Relaxed structures from a DFT study of an N dangling bond (backed by three Ga) near the interface of Si3N4 on the polar faces of Al0.25Ga0.75N

They can include metastable forms and reference structures, such as a clean host or a free molecule. Learned potentials proposed many of the starting structures, and made any amorphous part.

A periodic cell (Al40Ga110H41N292Si100, net moment 1 μB), relaxed in HSE06:
583
Lattice="11.0371 11.4701 0 -11.9201 11.4701 0 -0.3003 -0.2072 23.7841" pbc="T T T"
H -4.179 10.315 0.019
H 7.308 10.357 0.009
N 0.041 6.633 0.532
N -1.72 12.67 0.472
N 9.759 12.675 0.47
N -0.388 18.1 0.53
N -2.303 4.412 0.676
N -2.743 15.869 0.678
N 0.753 3.526 0.834
N 2.124 8.901 0.843
N -0.913 9.682 0.827
N -7.171 11.078 0.769
N 4.305 11.079 0.769
N -4.927 13.449 0.801
N 6.55 13.456 0.8
N -8.087 14.187 0.829
N 3.391 14.187 0.83
N 0.311 14.994 0.835
N -5.832 16.494 0.76
N 5.65 16.499 0.763
N 1.687 20.372 0.844
N -1.347 21.163 0.814
N -3.171 7.374 0.919
N -6.232 8.043 0.915
N 5.241 8.041 0.893
N 3.101 5.808 0.96
N -4.005 10.421 1.006
N 7.475 10.435 0.998
N -10.279 11.891 0.956
N 1.196 11.887 0.957
N 2.664 17.276 0.961
N -3.586 18.825 1.029
Ga -3.173 13.961 1.243
Ga 8.303 13.971 1.241
Ga -1.336 7.859 1.333
Al -2.224 10.969 1.319
Al 9.257 10.974 1.314
Ga -1.755 19.337 1.294
Al 0.408 1.682 1.353
Ga -0.525 4.874 1.392
Ga -3.643 5.575 1.441
Al 4.765 6.269 1.448
Ga 1.789 7.052 1.371
Al 0.84 10.191 1.422
Ga -5.38 11.743 1.422
Ga 6.095 11.751 1.421
Ga -8.553 12.366 1.434
Ga 2.922 12.366 1.434
Al -0.035 13.15 1.355
Ga -6.233 14.658 1.394
Ga 5.246 14.665 1.396
Ga -0.967 16.343 1.393
Ga -4.09 17.015 1.439
Ga 1.355 18.523 1.373
Al 0.404 21.665 1.419
Ga 2.58 4.096 1.455
Ga -4.488 8.632 1.545
Ga 6.99 8.638 1.485
Ga -7.574 9.331 1.495
Ga 3.903 9.331 1.489
Ga 2.139 15.566 1.456
Al 4.326 17.74 1.454
N -2.249 10.937 3.235
N 9.231 10.94 3.23
N 0.359 1.758 3.27
N -2.685 2.517 3.25
N -0.514 4.848 3.305
N -1.375 7.841 3.293
N 0.863 10.076 3.329
N -0.083 13.227 3.272
N -3.126 13.983 3.252
N -0.955 16.317 3.305
N -1.812 19.315 3.275
N 0.423 21.547 3.326
N 2.576 4.055 3.402
N -3.652 5.548 3.365
N -6.65 6.33 3.374
N 4.828 6.329 3.368
N 1.733 7.113 3.368
N 6.948 8.616 3.416
N -7.579 9.322 3.42
N 3.899 9.322 3.413
N -5.392 11.674 3.37
N 6.086 11.677 3.367
N -8.424 12.426 3.381
N 3.053 12.426 3.381
N -6.259 14.79 3.353
N 5.221 14.793 3.355
N 2.135 15.525 3.403
N -4.095 17.008 3.367
N 1.294 18.584 3.369
N -4.528 8.614 3.452
Ga -1.379 1.244 3.938
Ga -2.275 4.287 3.949
Al 3.043 5.83 3.915
Ga -0.93 9.647 3.931
Ga -10.232 11.918 3.913
Ga 1.247 11.918 3.915
Ga -1.82 12.711 3.941
Ga -4.921 13.483 3.925
Ga 6.558 13.484 3.924
Ga -2.713 15.753 3.95
Al 2.602 17.3 3.918
Ga -1.372 21.119 3.923
Ga 0.804 3.522 3.962
Ga -0.032 6.608 3.991
Ga -3.146 7.342 3.977
Al -6.261 8.079 4.014
Al 5.221 8.08 4
Al 2.141 8.854 3.994
Ga -4.023 10.435 3.97
Ga 7.454 10.432 3.954
Ga -7.132 11.144 4.034
Ga 4.346 11.143 4.03
Ga -8.016 14.225 3.987
Ga 3.463 14.226 3.987
Ga 0.363 14.991 3.963
Al -5.834 16.524 3.972
Al 5.649 16.526 3.974
Ga -0.474 18.079 3.985
Ga -3.59 18.815 3.952
Al 1.699 20.325 3.996
N 3.001 5.843 5.844
N 2.559 17.312 5.846
N -1.38 1.226 5.891
N 0.776 3.544 5.917
N -2.225 4.299 5.899
N -0.03 6.558 5.941
N -3.142 7.359 5.913
N -6.285 8.128 5.893
N 5.197 8.129 5.882
N -9.313 8.851 5.897
N 2.167 8.851 5.895
N -0.941 9.65 5.882
N -4.054 10.454 5.921
N 7.424 10.452 5.91
N -10.225 11.93 5.888
N 1.254 11.93 5.889
N -1.821 12.696 5.894
N -4.931 13.428 5.899
N 6.548 13.428 5.897
N -8.024 14.22 5.928
N 3.455 14.22 5.929
N 0.334 15.014 5.918
N -2.666 15.769 5.899
N -5.813 16.512 5.856
N 5.667 16.512 5.859
N -0.473 18.028 5.936
N -3.584 18.83 5.896
N -1.384 21.12 5.875
N -7.109 11.129 5.985
N 4.37 11.128 5.981
Ga -2.716 2.497 6.51
Ga 2.571 4.052 6.519
Al -0.495 4.801 6.521
Ga -3.604 5.557 6.497
Ga -6.704 6.319 6.514
Ga 4.776 6.321 6.509
Al 1.724 7.093 6.488
Ga -1.364 7.873 6.533
Ga -4.501 8.643 6.504
Ga 6.979 8.642 6.496
Al -7.583 9.364 6.522
Al 3.898 9.363 6.518
Ga -10.647 10.145 6.544
Ga 0.834 10.145 6.545
Ga -2.266 10.915 6.543
Ga 9.211 10.915 6.536
Al -5.371 11.683 6.531
Al 6.109 11.681 6.525
Ga -3.157 13.967 6.511
Ga -6.25 14.728 6.531
Ga 5.228 14.727 6.531
Ga 2.129 15.521 6.52
Al -0.936 16.271 6.521
Ga -4.045 17.03 6.49
Al 1.281 18.563 6.488
Ga -1.809 19.342 6.526
Ga 0.386 1.737 6.553
Ga -8.467 12.434 6.562
Ga 3.013 12.433 6.561
Ga -0.055 13.207 6.555
N -0.487 4.789 8.417
N -3.651 5.552 8.432
N 1.727 7.094 8.378
N -4.533 8.625 8.448
N 6.947 8.624 8.442
N -7.556 9.327 8.413
N 3.924 9.327 8.409
N -5.382 11.685 8.435
N 6.097 11.684 8.431
N -0.928 16.26 8.417
N -4.092 17.023 8.427
N 1.284 18.564 8.379
N 0.417 1.699 8.524
N -2.721 2.5 8.452
N 2.612 4.007 8.479
N -6.652 6.313 8.474
N 4.828 6.315 8.47
N -1.372 7.909 8.474
N -10.633 10.189 8.517
N 0.847 10.189 8.518
N -2.266 10.913 8.494
N 9.211 10.912 8.489
N -8.497 12.47 8.524
N 2.983 12.469 8.523
N -0.024 13.17 8.526
N -3.162 13.971 8.453
N -6.288 14.753 8.489
N 5.19 14.752 8.489
N 2.17 15.477 8.481
N -1.815 19.379 8.469
Ga -2.279 4.308 9.027
Al -5.372 5.031 9.05
Ga -0.037 6.601 9.024
Ga -3.165 7.358 9.015
Al -6.256 8.088 9.028
Al 5.225 8.088 9.025
Ga -2.721 15.78 9.026
Al -5.813 16.503 9.047
Ga -0.481 18.072 9.023
Ga -3.606 18.828 9.013
Ga -1.391 1.233 9.105
Ga 0.844 3.514 9.127
Ga 3.023 5.814 9.087
Ga -9.325 8.855 9.107
Ga 2.156 8.855 9.106
Ga -4.051 10.407 9.085
Ga 7.427 10.406 9.081
Ga -7.167 11.132 9.063
Ga 4.313 11.131 9.06
Ga -1.832 12.705 9.107
Ga -4.939 13.468 9.09
Ga 6.54 13.466 9.089
Al -8.022 14.227 9.1
Al 3.456 14.227 9.101
Ga 0.402 14.985 9.129
Ga 2.579 17.284 9.089
Ga -0.918 9.692 9.189
Al -10.203 11.921 9.164
Al 1.277 11.922 9.164
Ga -1.361 21.161 9.186
N -5.351 4.998 10.944
N -0.018 6.639 10.947
N -3.137 7.378 10.924
N -6.268 8.082 10.916
N 5.212 8.083 10.914
N -5.792 16.469 10.942
N -0.461 18.11 10.948
N -3.578 18.849 10.922
N -1.411 1.292 11.049
N -2.283 4.31 10.951
N 2.965 5.84 11.035
N -4.049 10.409 11.048
N 7.43 10.408 11.046
N -7.213 11.044 11.003
N 4.266 11.044 11.002
N -8.018 14.234 11
N 3.46 14.234 11.002
N -2.725 15.782 10.951
N 2.522 17.311 11.037
N 0.82 3.495 11.124
N -9.302 8.804 11.076
N 2.178 8.805 11.075
N -10.234 11.919 11.086
N 1.245 11.92 11.087
N -1.852 12.764 11.051
N -4.882 13.449 11.061
N 6.596 13.448 11.06
N 0.378 14.966 11.126
N -0.922 9.752 11.209
N -1.364 21.222 11.207
Ga -0.51 4.863 11.524
Ga -0.953 16.334 11.526
Al 0.353 1.706 11.643
Al -2.692 2.576 11.575
Ga -3.618 5.617 11.58
Ga -6.697 6.269 11.557
Ga 4.783 6.27 11.556
Ga -1.382 7.897 11.602
Ga -4.497 8.593 11.564
Ga 6.983 8.592 11.564
Al -7.554 9.262 11.599
Al 3.927 9.262 11.598
Ga -5.456 11.636 11.592
Ga 6.024 11.635 11.592
Al -0.088 13.178 11.644
Al -3.134 14.048 11.576
Ga -6.252 14.698 11.626
Ga 5.227 14.697 11.627
Ga -4.059 17.088 11.581
Ga -1.824 19.367 11.604
Al 1.668 7.07 11.674
Ga -8.446 12.434 11.702
Ga 3.034 12.434 11.702
Al 1.225 18.54 11.677
Ga 2.604 4.056 11.78
Ga -2.348 11.025 11.752
Ga 9.131 11.025 11.751
Ga 2.161 15.526 11.782
Ga -10.538 10.115 11.864
Ga 0.942 10.115 11.864
H 0.238 1.507 13.221
H -0.202 12.981 13.223
H -8.214 12.589 13.285
H 3.266 12.585 13.285
N -2.536 2.942 13.382
N -5.825 11.495 13.425
N 5.655 11.493 13.426
N -2.979 14.415 13.383
N -0.683 5.197 13.451
N -3.403 5.764 13.495
N -6.472 6.1 13.455
N 5.008 6.102 13.455
N 1.386 7.156 13.546
N -1.494 7.809 13.494
N -4.505 8.272 13.45
N 6.974 8.274 13.452
N -1.126 16.668 13.455
N -3.845 17.236 13.496
N 0.942 18.625 13.55
N -1.936 19.281 13.497
N -7.428 8.685 13.553
N 4.053 8.686 13.553
N 2.947 4.279 13.657
N -6.351 14.608 13.731
N 5.128 14.607 13.733
N 2.503 15.749 13.661
N -9.912 9.831 13.817
N 1.57 9.832 13.814
N -2.902 11.476 13.808
N 8.578 11.473 13.808
H -0.019 4.532 13.875
Si -2.326 4.562 13.928
H -7.221 9.617 13.944
H 4.259 9.618 13.943
H -5.381 14.862 13.945
H 6.097 14.863 13.947
Si -2.77 16.034 13.93
H -0.462 16.005 13.878
Si -3.089 7.406 14.006
Si -5.996 7.611 14.041
Si 5.484 7.612 14.042
Si -3.531 18.878 14.01
Si -0.22 6.838 14.113
Si -0.664 18.309 14.119
Si -7.373 16.121 14.215
Si 4.104 16.121 14.216
H 0.451 2.647 14.307
Si 2.378 8.347 14.313
H 0.006 14.122 14.31
Si 1.935 19.816 14.314
H -2.163 10.983 14.36
H 9.317 10.98 14.36
Si -4.525 11.196 14.489
Si 6.955 11.192 14.49
Si -6.311 12.824 14.455
Si 5.17 12.823 14.455
Si -3.079 13.197 14.567
Si 8.401 13.195 14.567
N 0.554 3.389 15.008
N 0.11 14.862 15.014
Si 2.172 3.907 15.124
Si -10.586 10.602 15.115
Si 0.897 10.607 15.11
Si 1.729 15.379 15.128
N -4.659 12.861 15.151
N 6.822 12.859 15.151
N -10.396 12.274 15.383
N 1.086 12.278 15.38
N -0.806 10.656 15.53
N -1.251 22.121 15.538
N -2.274 4.316 15.595
N -2.719 15.787 15.597
N -3.021 7.854 15.713
N -8.554 14.216 15.707
N 2.925 14.218 15.709
N -3.463 19.323 15.719
N -1.378 1.838 15.767
N -5.796 7.657 15.752
N 5.683 7.657 15.754
N -4.895 10.182 15.787
N 6.586 10.181 15.791
N -7.262 11.948 15.77
N 4.219 11.949 15.771
N -1.82 13.311 15.767
N -0.392 6.789 15.865
N -7.225 16.309 15.947
N 4.253 16.311 15.948
N -0.838 18.26 15.873
Si -0.861 3.459 16.025
N -8.676 8.049 16.006
N 2.803 8.05 16.005
Si -1.307 14.932 16.029
Si -0.099 0.808 16.14
Si -0.538 12.283 16.134
Si -8.898 12.655 16.143
Si 2.583 12.656 16.144
H -2.437 5.107 16.201
H -2.89 16.575 16.205
N 1.941 5.256 16.253
Si -4.45 8.592 16.288
Si 7.028 8.591 16.296
N 1.496 16.727 16.259
Si -1.678 7.584 16.747
Si -7.111 7.935 16.745
Si 4.367 7.935 16.746
N 1.28 10.025 16.748
N -10.202 10.021 16.752
Si -6.213 10.871 16.776
Si 5.267 10.871 16.778
Si -7.392 14.819 16.842
Si 4.088 14.821 16.843
Si -2.123 19.053 16.758
H -5.512 13.531 16.927
H 5.969 13.532 16.927
Si 0.485 5.753 17.005
Si 0.04 17.225 17.013
Si 3.433 5.399 17.056
Si -0.37 10.203 17.149
Si 2.991 16.87 17.057
Si -0.814 21.669 17.158
Si -8.974 9.164 17.447
Si 2.505 9.166 17.445
N -7.242 9.581 17.376
N 4.237 9.582 17.376
N -0.415 4.217 17.467
N -0.861 15.69 17.472
N -6.237 13.835 17.58
N 5.243 13.836 17.581
H -4.671 6.056 17.697
H -5.12 17.538 17.728
N -1.185 8.918 17.786
N -9.333 12.832 17.788
N 2.147 12.833 17.788
N -1.628 20.386 17.8
N -0.148 0.316 17.864
N -2.08 6.434 17.942
N -0.589 11.789 17.859
N 4.046 6.708 17.952
N -4.403 8.774 18.004
N 7.076 8.772 18.012
N -5.082 11.596 18.032
N 6.398 11.596 18.035
N -2.527 17.91 17.959
N 3.606 18.179 17.952
N 3.491 4.011 18.061
N 3.051 15.483 18.062
H -9.894 12.098 18.19
H 1.586 12.098 18.19
N 0.6 6.751 18.438
N 0.151 18.221 18.448
H -3.179 13.62 18.526
H 8.299 13.618 18.531
Si -3.55 5.998 18.65
Si -4.116 10.366 18.729
Si 7.363 10.366 18.735
Si -3.994 17.477 18.676
Si -9.249 14.206 18.796
Si 2.23 14.207 18.797
Si -1.419 3.896 18.905
Si -1.864 15.369 18.911
N -1.83 2.214 18.98
Si -6.022 12.756 19.009
Si 5.459 12.757 19.01
N -2.273 13.686 18.979
N -3.125 4.435 19.2
Si -0.913 6.519 19.227
N -9.372 8.849 19.185
N 2.106 8.85 19.183
N -3.568 15.908 19.209
Si -1.362 17.995 19.246
Si -1.117 0.689 19.279
Si -1.559 12.161 19.274
N -2.506 10.678 19.351
N 8.972 10.678 19.358
Si -1.374 9.303 19.485
Si -1.822 20.769 19.5
Si -4.981 8.13 19.567
Si 6.5 8.13 19.579
Si 4.269 6.286 19.672
Si 3.828 17.755 19.671
N 1.299 3.036 19.826
Si 1.599 7.27 19.784
N -6.944 11.41 19.81
N 4.536 11.412 19.811
N 0.857 14.506 19.825
Si 1.157 18.74 19.787
N -0.548 4.984 19.931
N -0.994 16.455 19.94
N -8.107 13.768 19.978
N 3.372 13.77 19.98
N -6.501 16.382 20.03
N 4.979 16.382 20.029
N 2.559 5.867 20.125
N -3.984 6.867 20.1
N -6.587 7.931 20.119
N 4.89 7.933 20.121
N 2.118 17.336 20.125
N -4.427 18.341 20.13
N -1.585 7.78 20.168
N -4.841 9.758 20.169
N 6.639 9.759 20.176
N -5.527 13.959 20.225
N 5.953 13.961 20.225
N -2.039 19.251 20.195
Si -4.376 4.061 20.294
Si -4.819 15.527 20.299
N -0.029 9.895 20.435
Si -9.763 10.067 20.424
Si 1.716 10.068 20.421
N -9.784 11.793 20.359
N 1.695 11.794 20.357
N -0.47 21.363 20.442
Si 1.124 4.664 20.467
Si 0.682 16.133 20.468
Si -7.03 14.843 20.611
Si 4.451 14.844 20.612
Si -6.697 9.745 20.651
Si 4.781 9.747 20.653
Si -8.151 12.206 20.654
Si 3.327 12.208 20.653
Si 1.127 1.604 20.906
Si 0.685 13.074 20.904
N -0.491 0.94 21
H -0.387 10.707 20.95
N -0.933 12.409 20.996
H -0.826 22.176 20.958
Si -2.789 7.379 21.318
H 0.146 8.226 21.346
N 0.692 7.367 21.397
N 0.252 18.834 21.399
Si -3.241 18.854 21.367
H -0.294 19.693 21.352
N -8.34 9.893 21.518
N 3.137 9.895 21.517
Si -4.219 10.095 21.767
Si 7.258 10.107 21.774
N -4.133 4.328 22.033
N -3.547 11.748 22.02
N 7.926 11.764 22.015
N -4.575 15.793 22.037
N 0.772 4.832 22.181
N -1.936 6.034 22.212
N -3.282 8.745 22.175
N 8.203 8.77 22.205
N 0.334 16.298 22.182
N -2.376 17.501 22.233
N -5.949 10.152 22.253
N 5.527 10.158 22.254
H -4.352 12.298 22.336
H 7.119 12.321 22.312
N -7.855 12.413 22.331
N 3.623 12.415 22.33
N -7.415 15.116 22.267
N 4.064 15.118 22.268
Si -1.669 1.261 22.376
N 1.666 2.301 22.394
N -1.371 3.039 22.382
H -6.016 6.142 22.394
H 5.458 6.14 22.392
Si -2.109 12.726 22.375
N 1.224 13.768 22.394
N -1.812 14.505 22.382
Si -0.17 6.242 22.491
Si -0.606 17.707 22.493
Si -2.522 4.409 22.687
Si -2.965 15.875 22.692
Si -7.428 10.831 22.803
Si 4.048 10.834 22.803
Si -6.16 16.222 22.789
Si 5.32 16.223 22.792
Si 0.367 3.353 22.894
Si -8.501 13.885 22.893
Si 2.978 13.886 22.894
Si -0.074 14.82 22.895
H 1.89 8.683 23.607
H -1.261 9.458 23.589
H 1.456 20.153 23.608
H -1.698 20.95 23.576
H -3.525 7.331 23.694
H -6.502 7.887 23.68
H 4.954 7.875 23.658
